Relaxed structures: amorphous Si oxynitride with 13% N

A learned potential made each cell by melting and quenching, and DFT then relaxed it at 0 K.

A cell of the glass, with its volume free (N8O56Si34), relaxed in r2SCAN+rVV10:
98
Lattice="11.1385 0 0 0 11.1385 0 0 0 11.1385" pbc="T T T"
Si 10.142 7.097 0.054
O 10.79 5.671 0.25
O 0.284 10.26 0.302
N 8.051 2.218 0.402
Si 6.575 1.435 0.642
Si 0.191 4.223 0.832
O 6.754 11.017 1.11
O 1.461 1.241 1.236
O 4.267 7.445 1.257
Si 2.992 1.706 1.351
O 9.808 7.954 1.397
Si 0.322 0.16 1.542
N 1.626 4.531 1.51
N 6.972 8.126 1.524
O 3.912 0.397 1.742
O 10.056 3.604 1.732
O 10.059 0.94 1.775
O 5.831 2.345 1.766
Si 9.119 2.295 1.777
Si 5.698 7.14 1.8
Si 6.731 9.786 2.135
Si 8.539 8.085 2.356
O 5.802 5.814 2.62
O 3.183 2.629 2.657
O 0.763 10.427 2.831
Si 2.271 4.001 2.881
O 5.307 9.707 2.921
N 8.18 9.622 3.037
N 8.104 2.244 3.234
Si 4.404 11.071 3.221
Si 6.337 2.367 3.308
O 8.648 6.956 3.493
O 3.414 4.965 3.597
Si 4.973 5.079 3.877
N 5.559 0.975 4.013
O 1.128 3.6 3.982
O 5.809 3.71 4.055
O 3.123 10.655 4.123
Si 1.491 10.699 4.252
O 9.376 0.265 4.73
O 1.044 1.03 4.741
Si 8.508 10.045 4.656
Si 8.81 1.796 4.763
Si 0.631 2.551 5.064
O 5.156 6.124 5.097
Si 8.93 7.163 5.078
O 10.121 2.645 5.216
O 0.971 9.489 5.196
N 9.413 8.81 5.4
O 7.084 10.288 5.42
Si 6.273 0.56 5.526
O 10.11 6.203 5.577
O 7.448 1.724 5.729
O 7.607 6.679 5.828
Si 10.887 9.224 6.235
O 1.449 2.976 6.408
Si 6.165 6.244 6.356
O 5.117 0.383 6.627
O 6.143 4.732 6.985
O 0.884 5.547 7.11
Si 10.688 6.419 7.079
O 2.397 11.129 7.09
O 0.025 7.959 7.207
O 10.921 10.549 7.207
O 5.799 7.478 7.351
Si 1.131 4.035 7.569
Si 3.936 11.012 7.618
O 4.132 9.393 7.867
O 9.519 6.035 8.141
O 3.701 6.392 8.12
Si 1.095 10.997 8.068
O 10.921 3.502 8.243
Si 4.53 7.854 8.272
Si 6.268 4.215 8.523
O 2.289 4.139 8.677
O 3.954 1.001 8.798
O 7.23 2.93 8.794
O 0.871 1.205 8.918
Si 3.501 5.086 9.139
O 1.47 9.828 9.125
N 4.749 3.835 9.214
O 6.971 5.544 9.178
O 9.51 1.733 9.412
Si 11 2.37 9.396
Si 8.573 5.688 9.416
Si 4.423 2.186 9.813
O 4.646 7.974 9.899
Si 8.385 2.763 9.951
O 8.985 4.265 10.062
O 11.041 8.004 10.212
O 5.764 1.492 10.414
O 3.239 5.866 10.549
O 8.7 6.887 10.477
Si 0.984 9.158 10.498
O 0.27 3.096 10.752
Si 3.523 7.412 10.946
O 3.396 2.316 11.047
O 2.282 8.406 11.129

A cell of the glass, with its volume free (N8O56Si34), relaxed in r2SCAN+rVV10:
98
Lattice="11.0728 0 0 0 11.0728 0 0 0 11.0728" pbc="T T T"
O 0.503 7.169 0.346
O 4.808 7.82 0.269
O 2.164 0.675 0.533
Si 1.618 10.241 0.55
O 1.642 3.175 0.564
O 7.334 9.686 0.579
Si 8.264 8.365 0.675
Si 6.286 10.913 0.673
O 4.8 10.293 0.918
Si 8.361 5.41 1.039
Si 1.755 6.37 1.024
N 7.366 6.888 0.987
Si 2.492 2.035 1.367
O 4.111 2.212 1.677
O 6.435 0.912 1.862
O 2.586 7.458 1.933
O 9.24 8.624 1.951
O 1.577 9.883 2.126
N 8.186 4.102 2.205
O 1.197 5.35 2.231
O 9.396 6.089 2.361
Si 5.203 1.543 2.739
O 1.886 1.989 2.841
Si 1.744 8.495 2.88
O 8.747 1.485 3.143
Si 9.752 7.613 3.064
Si 7.796 2.794 3.273
N 0.333 7.637 3.303
O 11.051 0.355 3.464
Si 9.225 4.717 3.471
O 4.434 0.401 3.605
Si 0.801 6.001 3.693
N 6.191 2.502 3.826
O 8.585 10.115 3.914
Si 9.513 0.369 4.016
Si 1.2 1.258 4.066
O 2.474 8.743 4.291
O 8.6 3.602 4.501
N 10.478 5.356 4.472
N 8.931 7.59 4.582
O 6.401 8.639 4.667
O 2.008 6.137 4.763
Si 7.976 8.977 4.906
O 0.716 2.446 5.127
Si 3.978 0.299 5.175
N 2.305 0.623 5.274
Si 2.616 7.525 5.372
Si 6.253 2.141 5.546
O 4.201 7.326 5.48
O 9.842 0.555 5.581
Si 9.615 6.372 5.633
O 7.33 0.931 5.776
Si 5.238 8.528 5.803
O 4.794 1.529 5.907
O 4.479 9.971 5.861
O 8.449 5.518 6.311
Si 1.579 1.787 6.364
O 8.042 9.544 6.423
O 6.766 3.342 6.498
O 10.566 7.042 6.725
O 1.909 7.96 6.759
Si 10.392 0.113 7.029
O 10.944 9.667 6.986
Si 7.708 11.024 7.028
O 2.65 2.716 7.132
O 5.839 7.992 7.208
Si 7.66 4.469 7.281
O 0.538 1.095 7.408
Si 0.422 8.199 7.37
O 9.035 0.3 7.92
O 6.482 5.397 7.888
O 6.374 11.027 7.893
O 8.761 3.816 8.294
Si 5.768 6.786 8.277
Si 3.155 2.508 8.67
O 4.229 1.302 8.767
O 4.239 6.391 8.781
O 0.405 8.036 8.961
Si 5.361 0.197 9.093
O 3.743 3.857 9.33
O 1.789 2.107 9.414
O 4.716 9.813 9.437
O 0.261 4.398 9.454
O 6.566 7.329 9.576
Si 9.68 3.997 9.681
Si 3.939 5.315 9.992
Si 0.75 3.025 10.245
O 10.254 2.518 10.341
O 6.256 0.673 10.361
Si 10.911 8.297 10.442
O 9.29 8.236 10.494
N 8.918 5.041 10.668
O 5.305 5.341 10.916
O 2.682 5.713 10.95
Si 4.241 9.243 10.885
O 2.644 9.252 10.856
O 0.216 9.827 10.93
Si 6.029 6.805 11.02

A cell of the glass, with its volume free (N8O54Si33), relaxed in r2SCAN+rVV10:
95
Lattice="10.6769 0 0 0 10.6769 0 0 0 10.6769" pbc="T T T"
O 6.784 7.429 0.347
O 7.556 4.612 0.471
Si 4.368 8.805 0.482
O 5.313 1.769 0.597
O 8.699 9.142 0.604
Si 8.335 7.572 0.656
Si 9.31 1.271 1.004
N 2.763 8.634 1.141
O 7.732 0.831 1.203
O 9.328 2.888 1.162
O 1.951 2.939 1.577
Si 8.133 3.81 1.75
Si 6.379 1.546 1.772
O 5.279 9.131 1.788
O 10.232 0.731 2.211
O 8.618 7.135 2.171
O 3.623 4.753 2.335
O 6.912 2.944 2.388
O 6.3 5.952 2.737
O 5.54 0.809 2.929
Si 2.472 3.719 2.866
Si 2.921 8.25 2.87
O 8.619 4.744 2.974
Si 4.745 5.665 3.126
O 4.047 7.108 3.131
Si 7.85 6.162 3.22
Si 5.191 9.93 3.208
O 1.625 7.754 3.747
Si 10.396 0.639 3.806
O 3.12 2.552 3.787
O 1.21 4.305 3.766
N 3.571 9.633 3.759
O 6.469 9.472 4.116
O 0.996 10.387 4.073
O 9.016 10.626 4.328
O 0.057 2.078 4.513
O 4.871 4.831 4.475
O 8.014 6.739 4.715
Si 2.368 10.143 4.901
Si 7.62 10.18 5.034
Si 0.463 3.577 5.053
Si 3.196 2.32 5.367
Si 1.297 7.572 5.361
O 6.977 0.932 5.543
O 10.366 7.556 5.539
O 2.695 0.847 5.703
Si 5.332 4.108 5.838
O 4.645 2.597 5.93
O 2.047 6.211 5.894
Si 8.787 7.503 5.929
O 2.199 3.54 6.029
N 6.927 3.837 6.082
N 1.97 8.966 6.129
Si 7.38 2.308 6.25
N 10.202 4.176 6.223
N 7.968 9.024 6.249
O 4.37 4.987 6.828
Si 2.76 5.05 6.76
O 8.62 2.057 7.211
O 8.634 6.796 7.374
Si 9.63 3.348 7.547
O 3.818 10.002 7.617
Si 2.262 9.52 7.743
Si 7.453 9.235 7.882
O 6.448 10.525 8.08
O 1.13 10.64 8.193
O 0.139 2.467 8.274
O 2.488 5.176 8.32
O 0.206 6.114 8.47
O 6.469 8.076 8.458
Si 9.294 6.043 8.637
Si 4.905 10.616 8.627
O 4.517 1.496 8.744
N 8.767 4.407 8.681
O 8.854 9.361 8.701
O 2.325 8.443 8.961
Si 0.565 1.183 9.139
O 6.306 5.623 9.141
O 6.357 3.107 9.326
Si 1.363 5.507 9.406
Si 7.291 4.396 9.55
Si 6.002 7.105 9.658
Si 4.962 2.518 9.898
O 1.838 1.605 10.052
O 9.029 6.764 10.086
Si 9.64 9.668 10.084
O 4.707 9.976 10.101
N 9.945 0.666 10.195
O 3.696 3.476 10.232
O 1.087 4.132 10.179
O 4.527 7.431 10.251
O 0.322 8.859 10.399
Si 1.755 8.156 10.475
O 1.672 6.55 10.589
Si 2.179 3.051 10.671

A cell of the glass, with its volume free (N8O54Si33), relaxed in r2SCAN+rVV10:
95
Lattice="11.1764 0 0 0 11.1764 0 0 0 11.1764" pbc="T T T"
Si 1.173 0.374 0.184
O 6.213 6.815 0.256
O 0.258 3.673 0.607
O 9.563 5.557 0.828
Si 4.269 3.991 1.272
O 7.357 2.87 1.383
O 9.704 10.375 1.408
O 2.688 4.066 1.638
Si 5.632 6.645 1.743
O 1.033 10.897 1.657
O 4.816 2.606 1.899
Si 1.109 4.095 1.933
O 5.125 5.154 2.038
O 4.353 7.611 2.016
O 0.635 5.672 2.219
Si 10.19 5.975 2.238
O 6.402 0.558 2.307
Si 6.313 2.182 2.389
Si 10.818 10.653 2.512
N 9.63 7.504 2.743
O 6.856 7.033 2.809
O 7.734 9.565 3.047
Si 8.063 8.011 3.179
N 0.545 3.108 3.25
Si 4.067 8.466 3.358
O 2.691 9.322 3.42
O 5.23 9.575 3.366
Si 6.486 10.575 3.393
O 10.632 0.758 3.487
O 9.718 5.032 3.465
O 10.992 9.503 3.673
O 2.069 0.659 3.997
O 6.58 2.561 3.961
Si 0.732 1.595 4.057
Si 10.373 8.125 4.165
Si 10.599 3.982 4.318
O 4.099 7.471 4.638
Si 2.536 10.414 4.629
O 8.765 8.146 4.917
N 6.474 0.069 4.973
O 0.167 7.248 5.045
O 9.374 3.321 5.146
Si 6.479 1.731 5.368
N 0.585 4.548 5.429
O 0.591 1.947 5.652
N 3.888 10.393 5.712
O 6.423 8.797 5.796
O 1.565 9.824 5.856
Si 0.778 6.1 6.032
Si 5.562 10.221 5.996
O 5.107 2.072 6.139
O 2.363 6.235 6.203
Si 3.779 7.003 6.162
O 7.707 1.994 6.417
Si 1.219 3.256 6.405
Si 8.391 3.466 6.43
O 7.045 4.401 6.415
Si 7.826 8.244 6.379
O 2.81 3.11 6.535
O 4.999 6.082 6.645
O 7.555 6.778 6.926
Si 2.827 9.707 6.93
O 3.486 8.24 7.174
Si 4.111 2.528 7.317
Si 6.429 5.638 7.269
O 11.087 6.115 7.409
O 8.637 9.047 7.523
O 5.629 10.376 7.592
O 9.265 4.067 7.656
O 0.625 3.549 7.885
O 4.766 3.682 8.234
Si 10.676 4.705 8.157
O 3.77 1.336 8.311
O 2.49 10.342 8.358
N 6.33 5.506 9.01
Si 5.688 9.736 9.08
O 5.538 8.101 9.179
Si 8.457 9.067 9.188
Si 3.304 0.204 9.374
O 7.189 9.985 9.544
Si 5.566 4.047 9.601
O 10.679 5.108 9.699
O 8.072 7.553 9.677
Si 6.544 6.984 9.848
O 4.582 10.511 9.923
O 6.587 2.884 10.021
O 9.645 9.727 10.029
O 9.023 3.378 10.635
N 2.526 0.799 10.685
O 10.915 0.632 10.753
N 8.181 0.809 10.942
O 4.526 4.24 10.857
Si 7.801 2.368 11.024
Si 10.164 4.38 11.035
Si 9.466 11.043 11.057

A cell of the glass, with its volume free (N8O54Si33), relaxed in r2SCAN+rVV10:
95
Lattice="11.1511 0 0 0 11.1511 0 0 0 11.1511" pbc="T T T"
Si 6.835 5.397 0.071
O 1.844 6.484 0.245
O 2.156 9.054 0.222
O 5.21 5.397 0.387
Si 8.941 0.731 0.788
Si 2.115 7.76 1.23
Si 2.407 3.207 1.382
Si 5.193 1.937 1.521
O 10.111 1.505 1.592
O 3.6 2.137 1.595
O 7.48 5.404 1.596
O 3.042 4.672 1.734
Si 4.248 5.785 1.71
N 3.695 7.428 1.826
O 7.993 11.056 1.831
O 6.004 3.267 1.927
O 5.822 9.468 2.089
O 1.01 0.053 2.431
O 1.198 2.731 2.359
N 1.019 8.272 2.391
O 5.665 0.827 2.602
Si 0.214 1.464 2.62
Si 4.443 8.767 2.637
Si 6.554 4.581 2.671
Si 6.683 10.724 2.724
O 3.267 9.882 2.795
N 5.273 5.638 3.046
Si 1.652 9.847 3.022
O 9.895 7.56 3.784
Si 0.314 7.944 3.914
O 10.819 1.575 4.129
O 7.194 4.165 4.07
O 7.267 7.036 4.149
O 4.901 8.193 4.075
Si 5.669 6.781 4.237
O 7.151 10.464 4.271
N 1.114 9.432 4.568
Si 8.693 7.302 4.862
O 8.464 2.343 5.1
O 0.918 7.081 5.194
Si 9.819 1.548 5.384
Si 7.215 3.287 5.418
Si 8.038 10.208 5.627
O 9.347 0.019 5.66
O 5.143 6.237 5.65
O 8.576 8.685 5.688
O 9.017 6.018 5.793
Si 1.639 8.427 5.865
O 5.952 2.399 6.02
O 3.158 8.012 6.291
O 10.523 2.334 6.616
Si 3.983 6.658 6.678
N 7.161 4.285 6.824
O 2.906 5.457 6.847
O 7.175 10.393 7.002
O 0.885 9.134 7.096
O 1.254 0.75 7.177
Si 8.353 5.435 7.167
Si 5.945 3.214 7.487
Si 0.539 2.127 7.709
O 4.411 3.606 7.85
O 7.754 6.776 7.902
Si 0.771 10.533 7.879
Si 2.968 4.338 8.029
O 4.852 6.753 8.048
O 9.504 4.822 8.129
N 1.55 3.424 8.237
O 10.374 10.658 8.379
Si 7.057 9.966 8.564
O 6.513 2.429 8.771
O 5.741 9.04 8.813
O 1.885 7.644 9.096
N 8.381 9.053 9.21
O 1.741 10.336 9.17
O 11.099 1.971 9.256
Si 8.183 7.388 9.337
Si 5.324 7.586 9.332
O 2.994 5.16 9.443
O 6.926 0.074 9.519
Si 9.814 9.861 9.688
Si 0.73 3.306 9.836
Si 9.305 4.938 9.768
Si 1.407 8.968 9.949
Si 2.711 6.608 10.016
O 9.376 6.6 10.05
Si 6.779 1.569 10.102
O 10.961 8.811 10.127
N 7.749 4.528 10.203
O 6.702 7.05 10.213
O 10.728 4.339 10.33
O 4.094 7.447 10.33
O 8.095 1.786 11.042
O 1.805 3.13 11.024
O 9.601 10.811 10.951
O 5.521 1.602 11.122
